Relaxed structures from a DFT study of an O vacancy near the interface of Hf0.5Zr0.5O2/SiO2 on Si(001)

They can include metastable forms and reference structures, such as a clean host or a free molecule. Learned potentials proposed many of the starting structures, and made any amorphous part.

A periodic cell (H4Hf17O129Si122Zr16, charge -1, net moment 1 μB), relaxed in HSE06:
288
Lattice="10.8885 0 0 0 10.8885 0 1.0861 -0.355 38.0228" pbc="T T T"
O 2.863 2.719 0.148
O 8.324 8.101 0.199
Si 4.038 3.843 0.312
Si 9.462 9.258 0.285
Si 1.607 1.722 0.442
Si 2.011 7.054 0.401
Si 7.205 6.965 0.509
Si 4.109 9.386 0.457
Si 7.51 1.794 0.611
Si 9.178 3.563 0.649
Si 2.831 0.049 1.647
Si 0.244 8.143 1.566
Si 8.485 0.006 1.737
Si 5.673 2.777 1.685
Si 3.03 5.456 1.737
Si 8.306 5.381 1.819
Si 5.64 8.184 1.765
Si 0.11 2.75 1.874
Si 4.272 1.376 3.008
Si 9.785 6.79 3.018
Si 1.528 9.528 3.024
Si 1.563 4.152 3.091
Si 4.345 6.795 3.15
Si 7.038 9.563 3.072
Si 9.788 1.283 3.214
Si 6.924 4.104 3.184
Si 5.633 0.022 4.4
Si 2.929 2.738 4.396
Si 8.351 2.701 4.444
Si 2.914 8.185 4.396
Si 8.409 8.16 4.388
Si 0.215 5.485 4.454
Si 0.259 10.83 4.515
Si 5.644 5.465 4.556
Si 1.609 1.37 5.806
Si 6.985 1.362 5.793
Si 4.251 4.077 5.822
Si 9.731 4.085 5.784
Si 1.571 6.843 5.793
Si 7.061 6.834 5.822
Si 4.284 9.538 5.776
Si 9.738 9.491 5.814
Si 8.364 -0.004 7.114
Si 0.213 2.727 7.133
Si 5.64 2.724 7.141
Si 2.91 5.471 7.138
Si 5.662 8.19 7.14
Si 2.954 0.015 7.165
Si 8.395 5.444 7.166
Si 0.21 8.154 7.169
Si 4.316 1.377 8.529
Si 9.715 1.362 8.476
Si 1.56 4.115 8.492
Si 7 4.079 8.499
Si 4.293 6.81 8.493
Si 9.745 6.804 8.54
Si 1.574 9.526 8.503
Si 7.028 9.547 8.504
Si 11.056 -0.021 9.816
Si 8.349 2.707 9.843
Si 2.953 2.786 9.824
Si 5.647 5.445 9.848
Si 5.696 0.022 9.862
Si 11.099 5.441 9.879
Si 2.955 8.181 9.85
Si 8.368 8.177 9.865
Si 1.56 1.38 11.059
Si 9.684 4.084 11.188
Si 1.587 6.822 11.209
Si 6.988 6.816 11.207
Si 4.358 9.532 11.194
Si 7.029 1.359 11.278
Si 4.316 4.106 11.26
Si 9.705 9.539 11.253
Si 2.968 0.089 12.379
Si 11.06 2.653 12.413
Si 5.676 2.732 12.636
Si 2.969 5.518 12.589
Si 8.339 5.465 12.551
Si 5.683 8.176 12.616
Si 11.108 8.177 12.559
Si 8.333 -0.04 12.679
Si 1.529 4.042 13.689
Si 1.67 9.612 13.726
Si 4.275 1.318 13.908
Si 9.783 1.328 13.914
Si 9.727 6.82 13.911
Si 7.013 4.127 14.005
Si 4.257 6.921 14.039
Si 7.006 9.477 14.134
Si 2.621 2.522 15.045
Si 10.928 5.181 15.039
Si 0.563 0.192 15.139
Si 8.722 2.977 15.167
Si 3.283 8.783 15.194
Si 5.095 10.401 15.202
Si 5.861 5.769 15.299
Si 8.243 7.849 15.448
O 1.567 1.398 15.592
O 9.836 4.09 15.661
O 7.064 6.77 15.764
H 0.818 5.802 16.134
O 3.044 3.328 16.399
O 8.166 2.221 16.513
H 5.371 -0.061 16.605
O 11.212 10.267 16.553
O 5.146 5.397 16.722
O 2.505 8.675 16.677
O 8.91 8.103 16.948
Si 1.298 9.383 17.515
Si 2.587 3.398 17.941
Si 7.872 2.734 18.011
O 6.479 3.552 17.956
O 10.045 5.945 18.012
O 1.073 4.01 18.086
Si 5.317 4.657 18.131
Si 9.797 7.537 18.187
O 11.234 8.275 18.214
O 9.229 3.502 18.5
O 2.649 1.925 18.579
O 3.826 4.218 18.625
Si 10.506 4.52 18.64
O 1.97 10.278 18.692
O 7.503 1.513 18.983
O 5.923 5.587 19.319
Si 2.055 0.775 19.521
O 9.039 7.78 19.638
O 11.439 1.262 19.916
O 6.652 10.115 20.009
O 10.716 4.749 20.224
Si 7.531 0.578 20.281
O 9.115 0.26 20.509
Si 6.369 5.222 20.831
O 2.923 0.621 20.875
Si 10.387 1.039 21.091
O 7.817 4.583 21.122
Si 9.207 8.015 21.235
Hf 6.001 8.824 21.326
O 5.28 4.191 21.483
O 6.355 6.692 21.536
O 10.375 8.969 21.636
O 7.063 1.255 21.664
O 3.26 5.796 21.724
Zr 9.723 4.493 21.836
O 10.034 2.428 21.924
O 4.155 8.27 21.951
O 7.86 8.589 22.045
O 9.329 6.611 22.096
O 2.85 3.186 22.208
Si 3.891 4.401 22.243
O 1.562 7.723 22.206
O 11.046 0.305 22.381
Si 3.027 7.219 22.432
O 5.448 10.276 22.622
Hf 3.121 1.077 22.782
O 11.277 4.812 23.197
Zr 0.697 9.256 23.169
O 2.596 10.003 23.312
Zr 7.585 6.656 23.371
Hf 6.587 0.894 23.558
O 4.874 1.936 23.601
O 1.589 1.856 23.764
O 3.844 4.622 23.9
O 6.466 5.033 23.884
Hf 10.438 1.584 23.986
O 8.851 4.904 23.993
O 8.412 2.02 24.05
O 3.347 7.232 24.102
O 5.881 7.633 24.107
Hf 1.847 3.858 24.229
Zr 4.447 9.232 24.173
O 11.474 7.857 24.727
O 10.634 -0.216 24.803
Zr 10.423 6.05 24.793
O 8.73 7.477 24.83
O 6.245 10.2 24.941
Hf 5.04 5.948 25.048
O 3.707 0.341 25.137
Zr 7.508 3.652 25.105
O 11.006 3.089 25.321
O 1.384 5.506 25.511
O 6.573 1.727 25.562
Zr 4.535 2.206 25.759
O 2.711 3.033 25.947
O 5.575 4.044 26.002
Hf 2.153 7.344 26.073
O 3.704 8.792 26.084
O 6.717 6.293 26.361
O 3.759 6.062 26.575
O 8.63 9.781 26.588
O 9.773 6.017 26.667
Zr 6.832 -0.221 26.812
Hf 8.306 7.608 26.84
O 1.47 0.805 26.937
O 1.27 9.147 26.941
Hf 10.537 10.476 26.852
O 7.973 3.769 27.029
Zr 3.028 10.489 26.982
O 9.943 1.501 27.14
Hf 0.939 2.745 27.228
O 4.727 0.905 27.395
O 6.527 8.835 27.628
Zr 6.496 4.961 27.958
O 1.91 6.908 28.119
O 9.961 7.937 28.109
O 7.307 1.175 28.226
O 10.406 3.952 28.274
O 2.304 3.767 28.386
Hf 8.878 2.534 28.485
O 5.024 3.683 28.612
Zr 3.355 5.516 28.58
O 8.005 6.223 28.616
Hf 9.932 5.878 28.843
O 5.192 6.446 28.92
O 10.616 10.355 28.943
O 2.773 9.722 28.963
Zr 11.701 8.531 29.061
Zr 5.636 1.855 29.292
O 0.919 1.891 29.444
Hf 5.786 8.358 29.47
O 5.417 10.482 29.716
O 3.737 1.508 29.987
O 11.066 6.946 30.194
Hf 2.372 2.976 30.284
O 9.254 1.912 30.359
O 2.897 5.112 30.452
O 7.389 8.235 30.468
Hf 3.613 10.376 30.605
Zr 10.893 0.505 30.672
O 9.539 4.674 30.822
O 4.432 8.496 30.981
O 0.891 9.371 30.975
O 5.859 2.56 31.319
Zr 7.907 3.234 31.505
O 1.967 0.857 31.692
O 1.058 3.699 31.722
Si 10.579 4.504 32.039
Si 7.723 8.421 32.034
O 3.508 3.395 32.149
O 7.07 4.969 32.124
Hf 11.17 7.873 32.24
O 2.407 7.225 32.346
O 9.183 7.861 32.281
O 9.879 0.132 32.37
O 7.478 9.962 32.42
Si 4.839 2.626 32.602
Zr 2.511 5.195 32.564
O 7.792 1.702 32.725
O 11.233 5.821 32.694
O 3.237 9.856 32.779
O 6.521 7.611 32.856
Si 8.414 0.256 33.035
O 4.28 1.136 32.956
O 4.751 5.973 33.047
Hf 4.076 7.964 33.047
Si 2.77 0.491 33.08
O 9.799 3.596 33.166
Si 6.399 5.957 33.178
O 5.44 3.33 33.94
O 11.185 8.729 34.023
O 1.953 0.791 34.401
O 2.451 5.248 34.511
O 7.222 5.835 34.578
O 8.275 0.078 34.653
Si 10.013 3.444 34.828
O 3.431 7.652 34.901
O 11.537 2.887 35.17
O 8.821 2.506 35.337
O 9.273 7.463 35.33
O 3.504 2.542 35.416
O 9.652 4.913 35.38
Si 1.979 1.952 35.547
Si 5.128 2.806 35.476
Si 2.463 6.497 35.544
Si 10.758 8.154 35.464
O 6.223 1.589 35.598
Si 8.502 6.061 35.572
Si 7.832 1.258 35.668
O 11.841 7.009 35.811
O 5.449 3.801 36.722
O 10.806 9.227 36.705
O 1.893 1.258 37.001
O 2.885 5.928 36.999
O 7.873 6.004 37.062
O 8.163 0.816 37.168
H 10.724 3.613 37.326
H 5.84 9.605 37.268
O 4.11 7.904 37.991

A periodic cell (H8Hf34O259Si244Zr32, charge +2), relaxed in HSE06:
577
Lattice="10.8885 10.8885 0 -10.8885 10.8885 0 1.0861 -0.355 38.0228" pbc="T T T"
O -8.027 13.607 0.149
O 2.863 13.615 0.131
O -2.554 8.115 0.222
O -2.563 18.982 0.19
Si -1.42 9.277 0.289
Si -6.858 14.738 0.309
Si 4.032 14.743 0.313
Si -1.431 20.145 0.271
Si 1.615 1.712 0.449
Si 2.007 7.049 0.392
Si -6.776 9.379 0.449
Si 4.106 9.38 0.433
Si 1.605 12.618 0.426
Si 2.008 17.942 0.405
Si -3.684 17.851 0.51
Si -1.72 3.552 0.643
Si -3.68 6.995 0.562
Si 7.5 12.649 0.576
Si -3.389 12.681 0.592
Si -1.713 14.456 0.624
Si 0.249 8.148 1.561
Si -8.048 10.932 1.647
Si 2.832 10.938 1.626
Si 0.244 19.039 1.561
Si 3.023 5.456 1.734
Si -2.409 10.908 1.734
Si 8.481 10.887 1.73
Si -5.217 13.669 1.678
Si 5.675 13.655 1.662
Si 3.027 16.347 1.743
Si -2.572 5.378 1.823
Si -5.253 8.205 1.793
Si 5.636 8.186 1.754
Si -2.575 16.268 1.812
Si 0.106 2.75 1.867
Si 0.106 13.65 1.857
Si -1.094 6.791 3.011
Si -9.36 9.531 3.016
Si 1.532 9.534 3.009
Si -6.612 12.266 2.999
Si 4.271 12.262 2.986
Si -1.101 17.679 3.006
Si 1.557 4.153 3.082
Si 4.343 6.797 3.136
Si -3.849 9.581 3.078
Si 7.03 9.56 3.06
Si 1.558 15.042 3.082
Si -1.104 1.282 3.201
Si -3.964 4.096 3.167
Si -6.546 6.797 3.151
Si -1.1 12.184 3.2
Si -3.962 14.995 3.171
Si -2.538 2.7 4.444
Si -7.978 8.188 4.402
Si -2.478 8.161 4.384
Si 2.915 8.19 4.393
Si -5.255 10.922 4.407
Si 5.63 10.912 4.392
Si -7.96 13.626 4.39
Si -2.536 13.597 4.446
Si 2.929 13.623 4.386
Si -2.483 19.047 4.381
Si -5.243 5.457 4.548
Si 0.216 5.487 4.454
Si -10.632 10.832 4.509
Si 0.258 10.836 4.502
Si -5.245 16.354 4.546
Si 0.213 16.376 4.45
Si -1.156 4.088 5.779
Si 4.253 4.081 5.811
Si -3.829 6.83 5.811
Si 1.572 6.845 5.788
Si -6.602 9.543 5.772
Si -1.148 9.496 5.804
Si 4.286 9.541 5.768
Si 6.982 12.248 5.786
Si -9.282 12.258 5.796
Si -3.902 12.257 5.794
Si 1.607 12.257 5.794
Si -1.156 14.98 5.781
Si 4.251 14.964 5.812
Si -3.831 17.721 5.813
Si 1.567 17.731 5.791
Si -1.153 20.381 5.804
Si 0.214 2.727 7.138
Si 2.913 5.473 7.142
Si -5.225 8.188 7.142
Si 5.662 8.191 7.144
Si -2.521 10.886 7.12
Si 8.363 10.883 7.119
Si -5.249 13.621 7.149
Si 0.215 13.616 7.137
Si 5.638 13.614 7.146
Si 2.911 16.358 7.141
Si -2.494 5.446 7.17
Si 0.211 8.158 7.172
Si -7.936 10.906 7.168
Si 2.953 10.904 7.166
Si -2.496 16.337 7.172
Si 0.206 19.045 7.173
Si -1.172 1.361 8.477
Si -3.888 4.08 8.5
Si 1.562 4.115 8.493
Si -6.593 6.808 8.492
Si -1.141 6.806 8.54
Si 4.296 6.81 8.496
Si -9.317 9.529 8.502
Si -3.859 9.546 8.504
Si 1.573 9.529 8.504
Si 7.028 9.546 8.506
Si -6.573 12.269 8.529
Si -1.17 12.251 8.48
Si 4.315 12.265 8.529
Si -3.888 14.973 8.505
Si 1.561 15.002 8.495
Si -1.145 17.695 8.543
Si 2.955 2.786 9.841
Si 0.17 10.869 9.832
Si 11.058 10.869 9.83
Si 2.954 13.672 9.84
Si -5.239 5.446 9.861
Si 0.214 5.443 9.889
Si 5.649 5.448 9.867
Si -7.935 8.18 9.859
Si -2.518 8.178 9.88
Si 2.955 8.181 9.864
Si 8.367 8.179 9.882
Si -5.191 10.913 9.871
Si 5.696 10.912 9.874
Si -2.538 13.597 9.858
Si 8.35 13.595 9.856
Si 0.211 16.33 9.889
Si 1.563 1.38 11.072
Si 1.562 12.268 11.075
Si -1.2 4.085 11.195
Si -3.899 6.817 11.216
Si 1.587 6.822 11.222
Si 6.989 6.82 11.222
Si -6.531 9.534 11.194
Si 4.358 9.534 11.202
Si -1.202 14.975 11.198
Si 1.586 17.711 11.218
Si 4.317 4.107 11.274
Si -1.181 9.54 11.268
Si 9.707 9.541 11.266
Si -3.859 12.248 11.289
Si 7.03 12.247 11.289
Si 4.318 14.994 11.269
Si 0.176 2.655 12.432
Si -7.917 10.975 12.397
Si 2.969 10.974 12.402
Si 0.173 13.543 12.433
Si -2.547 5.465 12.568
Si 2.968 5.519 12.61
Si -5.204 8.183 12.627
Si 0.221 8.174 12.581
Si 5.686 8.183 12.637
Si -2.547 16.359 12.574
Si 2.966 16.405 12.601
Si 0.221 19.065 12.577
Si -2.556 10.852 12.7
Si 8.335 10.852 12.7
Si -5.208 13.621 12.658
Si 5.68 13.62 12.655
Si 1.532 4.043 13.705
Si -9.216 9.608 13.739
Si 1.67 9.606 13.745
Si 1.53 14.935 13.702
Si -1.16 6.817 13.929
Si -6.606 12.201 13.923
Si -1.103 12.216 13.93
Si 4.281 12.206 13.924
Si 9.791 12.213 13.929
Si -1.156 17.712 13.932
Si -6.632 6.922 14.037
Si -3.873 15.019 14.021
Si 7.019 15.013 14.017
Si 4.256 6.926 14.053
Si -3.885 9.48 14.148
Si 7.009 9.484 14.153
Si 2.627 2.519 15.059
Si 0.044 5.178 15.06
Si 2.621 13.408 15.056
Si 0.048 16.074 15.062
Si 0.572 0.191 15.158
Si -2.16 2.971 15.186
Si -7.607 8.771 15.206
Si 3.29 8.786 15.213
Si -5.793 10.4 15.228
Si 5.104 10.41 15.227
Si 0.565 11.079 15.159
Si -2.16 13.87 15.183
Si -5.029 5.77 15.299
Si 5.863 5.775 15.314
Si -2.653 7.848 15.462
Si 8.245 7.853 15.471
O 1.57 1.401 15.61
O 1.566 12.288 15.603
O -1.043 4.082 15.681
O -1.045 14.982 15.674
O -3.829 6.767 15.779
O 7.07 6.77 15.778
H 0.833 5.806 16.143
H 0.832 16.695 16.153
O 3.066 3.331 16.401
O 3.046 14.221 16.401
O -2.724 13.119 16.524
O 8.164 13.096 16.523
O 0.326 10.26 16.566
H -5.515 10.826 16.63
H 5.377 10.837 16.63
O 0.331 21.143 16.561
O 5.14 5.404 16.73
O 2.518 8.679 16.693
O 5.118 16.277 16.702
O 2.494 19.523 16.675
O -1.983 8.115 16.955
O -1.978 18.999 16.967
Si 1.3 9.373 17.525
Si 1.302 20.251 17.518
Si 2.593 3.403 17.939
Si 2.581 14.282 17.942
O 6.476 14.451 17.941
O -0.863 5.933 17.968
Si -3.017 13.636 18.02
Si 7.858 13.618 18.015
O -4.413 14.449 17.967
O -0.84 16.837 18.016
O 1.07 4.001 18.061
Si 5.314 4.666 18.139
O 1.07 14.894 18.087
Si 5.3 15.541 18.11
Si -1.085 7.524 18.174
O 0.357 8.246 18.203
Si -1.093 18.425 18.204
O 0.341 19.168 18.241
O -1.666 3.49 18.507
O -1.66 14.401 18.513
O 3.822 4.228 18.636
Si -0.388 4.514 18.598
O -8.235 12.817 18.574
O 2.645 12.802 18.564
O 3.82 15.097 18.629
Si -0.38 15.413 18.644
O -8.878 10.261 18.67
O 1.951 10.267 18.713
O -3.379 12.414 18.989
O 7.47 12.417 19.003
O -4.989 5.603 19.286
O 5.927 5.603 19.32
Si -8.821 11.649 19.492
Si 2.048 11.664 19.515
O -1.82 7.759 19.637
O -1.859 18.654 19.654
O 0.552 1.215 19.881
O 0.552 12.171 19.921
O -4.23 10.127 19.994
O 6.625 10.105 20.005
O -0.169 4.77 20.179
O -0.159 15.645 20.229
Si 7.514 11.449 20.276
Si -3.353 11.477 20.28
O 9.101 11.112 20.467
O -1.772 11.16 20.527
Si -4.557 5.23 20.793
Si -4.502 16.118 20.823
O -7.957 11.499 20.851
O 2.927 11.508 20.864
Si -0.513 0.999 21.041
O -3.097 4.622 21.098
Si -0.5 11.947 21.095
O -3.055 15.484 21.122
Si -1.651 8.016 21.226
Si -1.689 18.895 21.247
Hf -4.895 8.825 21.283
Hf 5.994 8.815 21.327
O -4.582 6.696 21.505
O 6.354 6.689 21.55
O -5.583 15.076 21.474
O 5.264 15.07 21.452
O -0.516 19.844 21.644
O 3.267 5.801 21.724
O -0.509 8.99 21.65
O -3.834 12.148 21.664
O 7.071 12.107 21.679
O 3.254 16.679 21.703
Zr -1.188 4.462 21.752
Zr -1.152 15.389 21.835
O -0.867 2.401 21.857
O -0.854 13.326 21.942
O -6.738 8.271 21.957
O 4.152 8.272 21.969
O -3.034 8.556 21.997
O -1.508 6.614 22.105
O 7.854 8.586 22.057
O -1.556 17.501 22.126
O 2.869 3.195 22.179
Si 3.918 4.409 22.224
O 1.558 7.717 22.246
O 2.845 14.061 22.192
Si 3.877 15.28 22.217
O 1.56 18.602 22.2
Si 3.03 7.218 22.447
O 0.178 11.217 22.382
O 11.022 11.166 22.352
Si 3.026 18.097 22.417
O -5.426 10.258 22.605
O 5.458 10.256 22.65
Hf -7.763 11.953 22.744
Hf 3.137 11.979 22.754
O 0.379 4.804 23.078
Zr 0.727 9.306 23.163
O 0.396 15.683 23.227
Zr 0.703 20.125 23.163
Zr -3.323 6.647 23.288
O -8.287 10.004 23.301
O 2.633 10.031 23.333
Zr -3.311 17.542 23.381
Hf -4.3 11.764 23.546
Hf 6.59 11.746 23.572
O -6.02 12.801 23.59
O 4.883 12.806 23.631
O 1.578 1.849 23.694
O -4.436 5.021 23.826
O 1.615 12.735 23.783
Hf -0.46 1.558 23.91
O 3.856 4.614 23.883
O -2.044 4.912 23.93
O 3.84 15.499 23.879
O -4.436 15.933 23.913
Hf -0.437 12.472 23.999
O 8.409 12.914 23.999
O -2.041 15.782 24
Hf 1.841 3.866 24.103
O 3.349 7.223 24.119
O -5.014 7.614 24.084
O 5.876 7.621 24.137
Zr -6.438 9.211 24.145
O -2.473 12.876 24.064
O 3.342 18.098 24.094
Zr 4.462 9.219 24.207
Hf 1.858 14.729 24.254
Zr -0.436 6.134 24.567
O -2.19 7.525 24.72
O 0.589 7.937 24.733
O 0.592 18.73 24.73
O -0.209 10.671 24.813
O 10.656 10.69 24.828
Zr -0.466 16.925 24.804
O -4.696 10.193 24.944
O -2.174 18.349 24.862
O 6.283 10.181 24.982
Zr 7.514 14.546 24.987
Hf 5.033 16.82 25.005
Hf 5.014 5.946 25.073
Zr -3.388 14.528 25.078
O 0.095 3.086 25.204
O -7.233 11.249 25.158
O 3.765 11.203 25.225
O 1.36 5.523 25.351
O 0.137 13.948 25.353
O -4.344 12.608 25.549
O 1.39 16.382 25.531
O 6.614 12.608 25.573
Zr -6.372 13.091 25.729
Zr 4.573 13.089 25.8
O 2.678 3.069 25.867
O 2.742 13.904 25.976
O -5.328 14.93 26.019
O 5.633 14.944 25.965
Hf 2.111 7.317 26.074
O 3.705 8.745 26.112
O -7.166 8.784 26.072
Hf 2.179 18.209 26.057
O -4.158 6.318 26.335
O 6.66 6.31 26.421
O -1.057 6.1 26.468
O -2.284 9.826 26.49
O 3.686 6.027 26.605
O 8.661 9.771 26.65
O 3.802 16.928 26.57
Hf -2.561 7.666 26.717
O -1.126 16.882 26.678
Hf -0.343 10.4 26.85
Zr -4.07 10.677 26.802
O -2.852 3.77 26.937
Hf 8.299 7.59 26.861
Hf 10.563 10.453 26.868
Zr 6.855 10.681 26.852
O 1.288 20.015 26.935
O 1.489 0.815 27.047
Hf 0.951 2.749 27.034
O 1.347 9.132 26.994
Zr -7.838 10.476 26.982
Zr 3.067 10.461 27.009
O 1.493 11.648 26.969
O -2.916 14.658 26.976
O -0.898 1.512 27.146
O -0.936 12.325 27.164
Hf 0.952 13.582 27.255
O -6.185 11.817 27.396
O 4.818 11.8 27.448
O -4.317 8.837 27.639
O 6.519 8.844 27.648
Zr -4.332 5.052 27.904
O -0.868 8.087 27.899
Zr -4.422 15.828 27.963
O -0.408 4.008 28.136
O 1.624 6.683 28.051
O 1.975 17.764 28.115
O -0.896 18.781 28.123
O -3.655 12.057 28.237
Hf -1.964 2.701 28.309
O 7.42 12.075 28.291
O -0.495 14.802 28.279
O 2.219 3.551 28.418
Hf -2.032 13.396 28.443
O 2.305 14.641 28.412
Hf -0.694 6.02 28.513
O -2.693 6.156 28.498
O -6.039 14.602 28.545
O 5.067 14.577 28.518
Zr 3.294 5.332 28.553
Zr 3.409 16.338 28.575
O -2.896 17.078 28.617
Hf -0.965 16.731 28.839
O -5.61 6.426 28.895
O 5.098 6.39 28.937
O -8.091 9.7 28.964
O 2.828 9.67 29.017
O 10.7 10.287 28.979
O -0.249 10.355 28.962
Zr 0.875 19.325 29.032
Zr 0.848 8.6 29.092
Zr -5.341 12.789 29.267
Zr 5.688 12.791 29.304
O 0.94 12.766 29.45
Hf 5.738 8.308 29.454
Hf -5.095 8.363 29.474
O -3.628 14.363 29.463
O 7.46 14.274 29.593
O -5.477 10.491 29.72
O 5.468 10.499 29.747
O 0.458 1.962 29.852
O -7.241 12.387 29.935
O 3.798 12.425 29.973
O 0.049 7.045 30.133
O 0.202 17.776 30.194
O -1.64 12.781 30.332
Hf 2.378 13.842 30.311
Hf 2.208 2.899 30.368
O 2.634 5.029 30.4
O -3.548 8.154 30.529
O 7.339 8.17 30.452
O 3.002 15.956 30.471
Hf -7.25 10.336 30.617
Hf 3.683 10.4 30.633
Zr -0.002 11.408 30.694
Zr 11.095 11.111 30.78
O -1.377 15.571 30.83
O -1.288 4.279 30.914
O -6.459 8.468 30.986
O 4.453 8.509 31.009
O 0.862 9.388 31.011
O 1.074 20.135 30.992
O -5.051 13.371 31.313
O 5.781 13.574 31.365
Zr -2.994 14.148 31.471
Zr 7.784 14.415 31.606
O -8.85 11.69 31.713
O 1.991 11.775 31.676
O 1.033 14.619 31.683
O 1.11 3.57 32.023
Si 7.691 8.395 32.007
Si -0.339 15.385 32.042
O 3.553 3.422 32.064
Si -3.201 8.464 32.076
Si -0.287 4.364 32.174
O -3.824 5.23 32.172
Hf 0.227 7.856 32.234
O -3.85 15.829 32.163
O -1.711 18.773 32.227
O 2.383 7.211 32.321
O -3.402 10.036 32.331
O 9.854 10.935 32.263
O 7.955 12.591 32.312
O 3.412 14.247 32.258
Hf 0.272 18.689 32.255
O -1.755 7.886 32.353
O 7.44 9.951 32.371
O -0.998 11.078 32.404
O 2.396 18.091 32.365
Zr 2.517 5.182 32.579
O 0.308 5.796 32.602
Si -6.043 13.529 32.599
Si 4.784 13.526 32.645
Zr 2.473 16.074 32.583
O -3.094 12.647 32.725
O 0.311 16.688 32.736
O -7.599 9.862 32.833
O 3.218 9.861 32.776
O 6.519 7.594 32.867
Si 8.376 11.16 32.903
O 4.718 5.973 33.042
O -4.416 7.751 32.992
Si -2.484 11.192 33.023
O 4.293 12.003 32.951
O -6.598 12.058 33.017
Hf -6.846 7.969 33.102
Hf 4.03 7.964 33.054
Si -8.067 11.375 33.138
Si 2.763 11.385 33.079
Si 6.367 5.947 33.202
O -1.112 14.473 33.158
O 4.752 16.896 33.158
O -1.156 3.636 33.347
Si -4.515 6.107 33.314
O -5.479 14.255 33.941
O 0.296 8.704 34.02
O 5.47 14.209 33.953
O 0.273 19.592 34.01
O 1.927 0.814 34.399
O 1.942 11.696 34.39
O 2.381 5.252 34.513
O 8.224 11.138 34.513
O 2.428 16.138 34.52
O -2.669 10.973 34.629
O -3.713 16.717 34.605
O -3.665 5.874 34.662
Si -0.9 14.328 34.826
O 3.392 7.642 34.9
O 3.367 18.558 34.933
Si -0.901 3.483 34.989
O 0.632 13.787 35.157
O 0.614 2.878 35.262
O -2.081 13.385 35.339
O -1.655 18.352 35.313
O 3.478 2.563 35.422
O -1.632 7.506 35.37
O 3.489 13.457 35.395
O -1.268 15.8 35.363
O -1.232 4.963 35.527
Si -0.137 8.177 35.478
Si 1.963 12.858 35.537
O 8.744 13.473 35.456
Si -5.783 13.716 35.476
Si 5.108 13.713 35.498
Si -0.165 19.03 35.46
Si 1.964 1.954 35.577
Si 2.424 6.496 35.557
O -4.693 12.496 35.589
O 6.184 12.481 35.637
Si -2.417 16.944 35.576
Si 2.418 17.381 35.564
Si -2.389 6.111 35.662
Si -3.088 12.148 35.662
Si 7.794 12.178 35.681
O 0.927 7.023 35.85
O 0.9 17.873 35.816
O -0.082 9.258 36.71
O -5.457 14.707 36.721
O 5.436 14.722 36.724
O -0.105 20.116 36.686
O 1.908 1.219 37.01
O 2.871 5.913 36.997
O 1.891 12.16 36.987
O 2.852 16.812 37.011
O -3.062 6.059 37.125
O 8.165 11.628 37.135
O -3.026 16.886 37.07
H 5.835 9.595 37.241
O -2.756 11.696 37.159
H -0.151 3.629 37.34
H -5.043 9.593 37.259
H -0.165 14.522 37.307
O -6.769 7.89 37.988
O 4.109 7.894 37.975
